Relaxed structures: amorphous Sn35Zr28Zn21In16 oxide

A learned potential made each cell by melting and quenching, and DFT then relaxed it at 0 K.

A cell of the glass, with its volume free (In6O63Sn13Zn8Zr10), relaxed in r2SCAN+rVV10:
100
Lattice="10.8507 0 0 0 10.8507 0 0 0 10.8507" pbc="T T T"
O 8.858 8.591 0.037
Sn 9.849 10.339 0.116
O 10.797 1.283 0.209
O 8.032 6.049 0.232
O 2.414 2.916 0.42
Zn 7.092 1.661 0.831
Zr 6.712 9.307 0.76
O 10.38 4.577 0.921
O 4.685 5.237 0.885
Sn 3.175 6.608 0.916
O 2.871 0.194 0.965
O 5.189 2.332 1.111
O 8.125 10.818 1.209
O 1.946 8.171 1.309
O 7.805 3.363 1.537
Zn 8.885 7.155 1.655
Zr 1.245 1.306 1.844
O 0.184 10.121 1.763
Zr 3.775 3.551 1.884
O 7.087 7.772 2.006
O 5.242 9.718 1.966
O 2.207 5.268 2.124
Zn 6.036 6.127 2.052
O 10.551 6.868 2.503
O 4.239 7.134 2.686
O 0.551 2.906 2.762
Sn 0.226 4.91 2.795
O 3.122 1.96 2.978
Sn 0.846 8.613 2.991
Sn 7.866 3.41 3.493
O 8.984 1.7 3.637
O 4.389 4.463 3.615
O 7.046 5.335 3.595
Sn 4.796 8.841 3.693
O 0.971 0.638 3.778
O 2.622 9.508 3.861
O 9.589 4.204 4.057
In 3.058 6.016 4.229
O 10.041 8.845 4.174
In 9.08 10.599 4.156
O 6.293 2.49 4.282
O 1.323 4.759 4.531
Zr 2.956 0.702 4.559
O 1.386 7.415 4.62
O 6.673 8.119 4.736
O 4.831 10.583 4.661
Zr 10.726 2.262 4.761
Sn 4.919 3.586 5.307
O 4.076 7.659 5.28
Sn 7.036 6.249 5.394
Zn 10.392 7.42 5.538
O 7.587 10.568 5.528
Zn 6.11 0.963 5.681
O 1.806 2.188 5.728
O 10.128 0.608 5.83
Zr 2.448 8.639 6.044
O 4.231 1.87 6.058
O 3.526 4.843 6.12
O 8.925 6.258 6.073
O 6.351 4.596 6.262
Sn 1.659 4.142 6.427
O 2.612 10.57 6.425
O 10.478 3.462 6.496
Sn 6.979 9.047 6.592
O 0.529 8.521 6.936
O 6.84 2.1 7.204
O 0.778 5.773 7.221
O 6.325 7.202 7.193
In 10.326 10.243 7.5
Zr 9.726 4.978 7.588
Zr 2.75 1.349 7.726
O 5.829 10.137 7.722
O 8.598 8.709 7.783
O 3.03 7.814 7.872
O 0.885 0.83 8.189
O 2.101 3.317 8.212
In 6.301 3.756 8.354
Zr 4.865 7.299 8.648
In 7.082 0.723 8.696
O 7.934 5.16 8.67
In 1.107 7.257 8.732
O 4.927 5.351 8.854
O 4.413 2.439 9.026
O 9.153 0.267 9.127
O 10.051 6.518 9.056
Zn 10.541 1.892 9.178
O 10.214 3.746 9.295
Zn 3.398 4.261 9.299
O 3.281 10.832 9.279
Sn 8.253 7.302 9.371
O 6.427 8.041 9.837
O 0.656 9.194 9.784
O 7.454 2.663 9.873
O 2.148 5.789 10.095
O 3.858 8.058 10.429
O 5.996 0.192 10.451
Sn 4.247 1.201 10.623
Zn 0.992 4.185 10.561
Sn 2.433 9.511 10.629
Zr 8.663 4.213 10.711

A cell of the glass, with its volume free (In6O65Sn13Zn8Zr11), relaxed in r2SCAN+rVV10:
103
Lattice="10.9666 0 0 0 10.9666 0 0 0 10.9666" pbc="T T T"
O 9.673 1.761 0.187
O 9.042 8.659 0.247
Zr 0.469 2.793 0.528
Zn 5.538 4.294 0.606
O 0.848 4.839 0.569
Zn 1.929 8.356 0.561
Zr 2.644 0.489 0.676
O 3.78 4.894 0.733
Zr 9.811 10.766 0.721
In 8.089 2.893 0.803
Zn 5.738 1.007 0.916
In 8.151 6.11 1.038
O 2.414 2.511 1.148
O 6.121 9.966 1.424
O 0.582 0.681 1.522
O 2.701 9.663 1.52
O 2.147 6.743 1.644
O 6.24 5.941 1.976
O 9.955 6.542 1.998
O 7.364 1.459 2.116
O 4.128 0.836 2.17
O 5.21 3.379 2.423
O 10.834 3.526 2.368
O 8.197 4.209 2.446
In 4.011 5.843 2.541
Zr 0.689 5.557 2.561
Zn 4.39 9.69 2.57
O 9.524 10.25 2.673
O 7.692 8.285 2.885
Zn 7.487 10.368 2.917
Sn 3.333 2.583 2.957
O 4.579 7.739 3.222
In 9.708 8.198 3.325
O 2.606 4.449 3.384
Zn 0.182 0.654 3.528
Sn 6.33 2.3 3.744
Sn 6.499 6.964 3.745
Sn 9.43 3.575 3.876
O 2.057 1.42 4.024
O 0.613 7.556 4.005
O 6.474 0.38 4.206
O 10.754 5.012 4.464
O 3.835 9.821 4.474
O 10.104 1.89 4.665
O 4.485 2.448 4.717
O 5.149 5.777 4.72
O 7.64 3.308 4.923
O 0.703 10.362 5.031
O 7.923 6.376 5.084
Zr 3.941 7.794 5.344
O 2.656 6.127 5.423
O 6.017 8.343 5.401
Zr 2.572 0.115 5.456
O 9.457 8.528 5.496
In 3.898 4.312 5.567
Zn 5.675 10.471 5.638
Sn 0.452 8.515 5.814
Sn 0.904 5.202 6.116
In 7.148 4.88 6.325
O 2.407 8.871 6.311
Zn 10.546 1.996 6.52
O 2.117 3.636 6.463
Zr 7.768 8.195 6.55
O 7.35 10.22 6.63
O 4.218 0.036 6.788
O 5.39 4.032 6.984
O 10.39 4.027 6.971
O 0.76 6.896 7.121
O 1.45 1.2 7.169
O 4.2 7.436 7.423
O 6.945 6.657 7.606
O 0.336 9.138 7.896
O 9.879 0.83 8.021
O 7.837 3.686 8.048
Sn 8.065 0.026 8.303
Zr 2.399 7.996 8.296
O 6.374 1.144 8.359
Zr 2.127 2.975 8.44
O 8.581 8.96 8.419
Sn 4.59 0.032 8.706
O 3.988 2.264 8.681
Sn 5.897 3.134 8.73
Sn 0.778 10.965 8.659
Sn 9.553 4.388 8.846
O 2.431 4.906 8.844
O 9.623 6.35 8.879
O 2.676 9.95 8.92
Zr 5.499 6.856 9.037
O 5.775 9.286 9.153
O 0.205 3.357 9.446
Zr 10.11 8.114 9.479
O 5.564 4.959 9.594
O 1.603 1.375 9.943
O 3.612 7.284 9.94
O 1.119 7.435 10.017
O 0.115 9.994 10.329
O 8 10.901 10.36
O 4.386 0.361 10.604
Sn 2.385 5.752 10.64
O 6.843 7.205 10.599
O 6.27 2.653 10.73
O 8.739 4.55 10.704
Sn 7.009 9.164 10.802

A cell of the glass, with its volume free (In6O63Sn13Zn8Zr10), relaxed in r2SCAN+rVV10:
100
Lattice="10.7896 0 0 0 10.7896 0 0 0 10.7896" pbc="T T T"
O 5.754 3.514 0.063
In 4.466 9.56 0.242
O 7.732 9.095 0.377
Zr 7.768 0.398 0.643
O 5.725 0.489 0.627
O 0.089 8.685 0.944
Zr 10.47 4.996 1.039
O 4.202 5.745 1.122
O 3.425 1.948 1.212
O 1.381 6.048 1.377
Sn 1.728 0.945 1.466
Sn 1.906 8.052 1.522
O 9.148 6.387 1.579
Zn 7.297 3.537 1.718
O 2.582 9.978 1.678
In 5.909 6.637 1.783
O 1.092 3.46 1.929
Sn 2.813 4.546 1.901
Zr 9.051 8.429 1.904
O 5.1 8.621 1.918
O 9.296 3.622 1.956
O 8.955 10.556 2.14
O 6.915 1.803 2.437
Zn 4.893 1.774 2.515
O 6.942 5.109 2.766
O 7.23 7.769 2.932
O 4.222 3.575 3.044
O 3.003 7.45 3.014
O 0.558 1.102 3.051
Sn 10.483 2.948 3.404
Sn 5.94 9.311 3.566
O 5.053 0.35 3.849
Zn 9.79 0.122 3.889
O 10.337 5.116 3.869
Zr 8.415 5.987 3.881
O 9.508 7.956 3.883
O 2.391 5.103 4.033
In 7.051 1.454 4.485
O 9.088 1.962 4.507
O 7.536 10.081 4.505
O 2.286 9.349 4.828
Zr 3.277 7.426 4.928
Sn 3.852 4.042 4.986
O 4.985 8.607 5.129
Zn 3.498 0.047 5.191
O 0.484 3.12 5.215
Sn 0.878 5.145 5.439
O 4.674 5.896 5.414
O 3.433 2.101 5.532
O 8.074 4.617 5.459
O 7.507 7.02 5.475
O 10.083 10.073 5.575
O 5.642 3.507 5.712
Sn 8.55 8.728 5.714
O 1.459 7.023 5.831
Zn 1.622 2.112 6.317
Zn 9.229 3.24 6.253
Zr 0.95 9.123 6.316
O 6.945 1.417 6.493
Zr 6.453 5.466 6.535
O 1.601 0.238 6.719
O 2.403 4.318 6.663
O 9.998 7.783 6.807
O 4.482 0.136 6.923
Zr 5.077 2.043 7.107
O 10.54 4.756 7.078
O 3.196 8.358 7.177
In 5.277 9.056 7.251
O 7.541 9.341 7.422
O 6.027 7.095 7.721
Zn 7.795 0.458 7.974
O 8.86 2.448 8.011
Sn 9.85 6.297 8.136
O 5.672 4.31 8.226
O 0.924 2.328 8.312
O 8.033 5.464 8.352
O 3.579 2.537 8.601
O 1.045 9.173 8.611
In 1.972 0.459 8.7
Zr 1.859 4.21 8.726
O 3.445 5.834 8.685
Sn 2.409 7.559 8.79
O 6.172 1.579 8.912
O 0.929 6.211 8.962
In 7.352 3.475 9.154
Zr 7.152 7.762 9.308
O 5.617 9.074 9.38
O 9.222 7.645 9.497
O 9.104 0.151 9.605
Sn 10.08 2.087 9.589
Zn 10.245 9.29 9.821
O 3.492 0.193 9.929
O 10.643 4.059 10.006
Sn 4.726 5.108 10.004
Sn 4.613 1.843 10.261
O 2.835 4.105 10.539
O 6.306 6.349 10.503
O 0.706 0.944 10.562
O 2.995 8.031 10.612
O 8.336 2.36 10.718

A cell of the glass, with its volume free (In6O64Sn13Zn7Zr11), relaxed in r2SCAN+rVV10:
101
Lattice="10.867 0 0 0 10.867 0 0 0 10.867" pbc="T T T"
O 2.412 5.06 0.124
O 10.523 10.132 0.307
Zr 4.207 9.986 0.356
Zn 6.714 1.378 0.509
O 0.228 7.279 0.514
In 4.177 3.809 0.729
O 0.068 3.704 0.95
Zr 2.045 6.787 1.073
O 8.21 4.979 1.344
Zr 5.78 7.255 1.401
O 5.86 2.73 1.489
O 5.541 5.236 1.807
O 7.154 0.267 2.011
O 4.042 0.469 1.955
O 2.094 8.825 2.107
In 0.612 10.217 2.094
O 4.864 8.979 2.235
O 1.2 1.34 2.28
O 3.791 6.826 2.275
O 3.062 3.398 2.537
O 7.402 7.672 2.548
Zn 8.824 6.112 2.638
Sn 0.93 3.531 2.686
Zr 7.007 3.892 2.685
O 8.933 2.655 2.823
O 1.495 5.636 2.862
O 9.684 10.028 3.078
Sn 2.948 1.447 3.327
Zn 4.02 5.125 3.313
Sn 8.496 0.798 3.398
In 5.649 10.613 3.361
O 9.91 7.206 3.678
Zr 3.374 8.253 3.706
O 10.574 4.306 4.085
Sn 8.502 8.618 4.076
O 5.424 4.169 4.22
O 8.067 4.963 4.259
O 7.179 2.289 4.514
O 1.648 2.533 4.509
O 7.419 10.294 4.538
O 2.44 10.521 4.454
Sn 0.482 6.132 4.61
O 4.57 1.269 4.683
O 3.954 6.558 4.8
O 1.597 7.813 4.765
O 4.705 9.301 4.911
O 9.59 1.172 5.074
Zr 9.135 3.203 5.054
O 7.317 7.733 5.442
O 9.771 9.158 5.721
In 0.964 9.533 5.65
Zr 5.803 3.048 5.811
O 1.646 5.071 5.978
Sn 3.824 10.78 6.107
O 3.675 3.406 6.199
In 8.076 5.985 6.165
Zr 3.747 5.424 6.373
O 10.255 6.244 6.412
Zn 6.024 8.748 6.389
Zr 1.593 2.716 6.493
O 0.6 0.571 6.691
O 10.461 3.224 6.743
O 7.965 3.877 6.674
Zr 9.488 10.797 6.83
O 5.634 4.971 6.963
O 5.549 10.589 7.037
O 2.606 9.39 7.056
O 2.894 1.248 7.431
O 8.29 1.403 7.428
O 5.779 2.263 7.778
Sn 0.821 5.776 7.833
O 2.889 6.389 7.922
O 7.449 6.554 8.049
O 5.122 8.099 8.103
O 7.728 9.712 8.246
O 1.844 3.902 8.268
Zn 1.501 0.005 8.441
Zr 9.119 3.075 8.39
Sn 6.681 0.585 8.488
O 10.448 10.127 8.62
O 0.939 7.685 8.688
Sn 3.147 8.221 8.718
In 4.027 2.246 8.909
Sn 6.289 5.099 8.891
O 10.736 2.136 9.348
O 10.495 4.909 9.253
Sn 6.917 8.118 9.25
O 7.928 4.197 9.512
O 4.801 4.065 9.63
O 2.771 10.066 9.69
O 7.987 1.367 9.926
O 5.241 0.647 10.021
Sn 10.455 8.528 9.963
O 8.719 7.612 10.129
Zn 9.773 0.652 10.162
Sn 1.163 3.563 10.181
O 6.178 6.514 10.342
O 2.771 2.361 10.546
Zn 9.048 5.595 10.579
O 3.472 7.863 10.717
O 5.981 9.039 10.826

A cell of the glass, with its volume free (In6O63Sn13Zn8Zr10), relaxed in r2SCAN+rVV10:
100
Lattice="10.7518 0 0 0 10.7518 0 0 0 10.7518" pbc="T T T"
O 8.233 0.444 0.054
O 6.097 2.675 0.061
O 8.245 8.539 0.092
Zn 9.776 7.213 0.182
O 9.274 5.33 0.337
O 5.697 8.28 0.567
O 5.336 0.374 0.677
O 2.788 8.825 0.665
O 0.745 2.602 0.787
Zn 1.941 6.833 0.878
Sn 6.853 9.89 0.947
O 8.758 2.834 0.958
O 1.408 4.943 1.058
O 6.509 5.346 1.067
O 3.872 6.434 1.089
Zr 10.161 1.256 1.469
O 3.757 3.515 1.498
O 0.278 7.37 1.621
O 1.59 0.141 1.726
Zn 5.13 2.066 1.709
Sn 8.104 4.532 1.926
Zn 0.712 9.109 2.181
Zn 3.958 8.169 2.332
O 9.862 10.205 2.474
Zr 1.8 3.409 2.575
In 4.775 5.233 2.598
O 7.232 9.95 2.92
O 8.72 6.109 2.954
O 4.39 9.959 2.981
O 0.143 2.157 3.213
Zn 10.621 6.273 3.188
O 8.486 3.117 3.466
O 2.147 8.469 3.498
Zr 2.598 10.737 3.525
O 5.381 2.164 3.625
O 6.521 4.703 3.699
O 3.015 4.808 3.697
O 2.809 1.978 3.766
O 4.941 7.182 3.837
O 0.503 4.584 4.022
Sn 8.905 9.447 4.026
O 10.21 7.937 4.271
In 5.767 9.871 4.512
Sn 6.889 2.878 4.693
In 7.65 6.251 4.72
Sn 9.983 3.162 4.853
O 1.086 10.378 4.895
O 7.547 8.371 5.062
Sn 1.148 8.324 5.281
O 3.719 0.033 5.372
O 9.199 0.011 5.494
O 6.441 0.824 5.537
Zr 4.15 2.05 5.491
In 2.111 4.898 5.593
Sn 4.56 7.227 5.781
O 9.056 5.05 5.86
O 8.344 2.558 6.074
O 5.593 3.475 6.128
O 0.346 2.314 6.208
O 1.004 6.511 6.279
O 2.812 3.16 6.389
O 6.341 6.325 6.395
O 2.899 8.329 6.378
O 5.368 8.956 6.474
Sn 0.251 0.335 6.614
O 3.76 5.697 6.717
Sn 7.876 0.696 6.964
O 0.285 8.983 7.011
Zn 7.177 8.07 7.187
Sn 3.641 10.064 7.349
O 4.359 1.23 7.52
O 1.851 0.458 7.847
Zr 5.367 4.743 7.753
Zr 8.956 5.124 7.892
O 7.769 9.665 8.037
O 9.632 0.653 8.088
Zn 2.336 2.365 8.147
Zr 1.111 7.404 8.264
O 6.907 1.532 8.513
O 8.121 6.843 8.501
O 7.195 4.338 8.665
O 10.692 5.744 8.793
O 2.483 8.965 8.871
O 4.432 3.516 8.981
O 9.535 3.361 9.052
O 5.233 6.496 9.079
O 4.753 9.867 9.106
O 1.77 3.802 9.228
Zr 5.001 1.339 9.535
Sn 9.231 9.893 9.464
O 2.501 6.557 9.607
O 10.599 8.375 9.566
Sn 7.835 2.648 9.887
Zr 4.075 8.008 9.982
O 3.063 1.306 10.116
Sn 0.164 4.187 10.319
In 6.962 6.72 10.31
In 3.308 4.573 10.441
Zr 1.958 10.476 10.361
O 10.746 0.128 10.496

A cell of the glass, with its volume free (In6O63Sn13Zn8Zr10), relaxed in r2SCAN+rVV10:
100
Lattice="10.911 0 0 0 10.911 0 0 0 10.911" pbc="T T T"
Sn 10.581 5.261 0.059
O 2.956 0.509 0.164
O 0.405 3.19 0.227
Zr 4.666 7.623 0.205
Zn 10.218 10.413 0.532
In 7.526 3.393 0.641
Zn 4.823 0.258 0.804
O 0.61 9.088 0.868
O 7.331 1.15 0.953
O 5.71 9.336 1.038
Zr 4.401 3.72 1.2
O 3.081 8.654 1.233
O 10.109 0.986 1.741
O 4.353 6.088 1.669
O 4.603 1.887 1.898
O 10.335 4.874 1.974
Sn 10.71 2.872 2.093
O 6.197 4.265 2.167
O 2.624 3.893 2.346
O 1.067 6.763 2.363
O 7.095 7.141 2.375
O 8.679 2.993 2.457
Sn 1.593 8.637 2.585
Sn 8.333 0.955 2.725
Zn 2.686 5.886 2.65
Zr 6.585 8.997 2.823
O 8.442 9.849 2.786
Sn 5.738 5.968 3.288
Zn 10.7 5.956 3.648
O 0.514 9.93 3.57
O 5.158 10.441 3.619
Zn 5.02 1.492 3.715
O 0.777 2.41 3.707
O 6.941 1.751 4.084
Zn 8 3.649 4.156
O 5.433 7.859 4.181
Sn 2.441 3.531 4.287
O 3.984 5.32 4.319
O 2.719 8.145 4.283
O 9.7 7.489 4.488
O 9.244 0.762 4.598
Sn 9.788 9.517 4.556
O 1.437 5.247 4.72
O 6.822 5.048 4.794
O 9.612 4.628 4.867
Sn 4.223 9.362 5.036
O 4.121 2.617 5.103
O 7.94 9.562 5.342
In 10.891 1.478 5.576
O 2.828 10.832 5.696
In 8.656 6.233 5.806
Zr 2.813 6.532 5.907
In 7.243 0.693 5.955
O 1.63 2.718 5.979
In 5.407 4.212 6.114
O 10.898 10.368 6.238
Zn 0.251 4.368 6.377
O 5.699 9.917 6.364
O 1.017 7.517 6.589
O 7.031 2.614 6.808
O 7.076 6.941 6.843
O 3.5 8.51 6.838
O 4.507 5.964 6.86
Zr 3.04 1.634 7.041
O 9.961 2.716 7.016
Sn 1.625 9.465 6.987
O 1.956 5.17 7.193
Zr 7.618 8.855 7.237
O 4.92 1.078 7.492
O 9.812 5.422 7.594
O 9.388 8.168 7.643
O 4.193 3.45 7.832
O 7.733 10.821 7.98
Zr 8.673 3.669 8.186
O 6.762 4.492 8.211
Zr 4.734 10.007 8.263
O 2.647 10.81 8.263
Sn 10.865 7.079 8.395
O 1.867 2.6 8.484
In 5.835 6.388 8.504
Zr 5.843 2.487 8.68
O 6.16 8.634 8.685
Sn 2.8 4.646 8.907
O 1.059 8.72 8.851
O 7.868 2.174 9.419
O 1.072 5.651 9.603
O 4.038 6.055 9.691
O 3.805 8.889 9.743
O 5.605 0.459 9.799
Sn 7.601 0.235 9.992
O 0.521 0.336 10.097
Sn 1.718 1.895 10.31
O 8.953 4.299 10.254
O 9.848 6.982 10.255
Zr 1.999 9.672 10.428
O 5.689 3.351 10.528
O 6.488 6.822 10.53
O 3.03 3.513 10.578
Zn 8.114 7.746 10.629
O 8.619 9.626 10.645
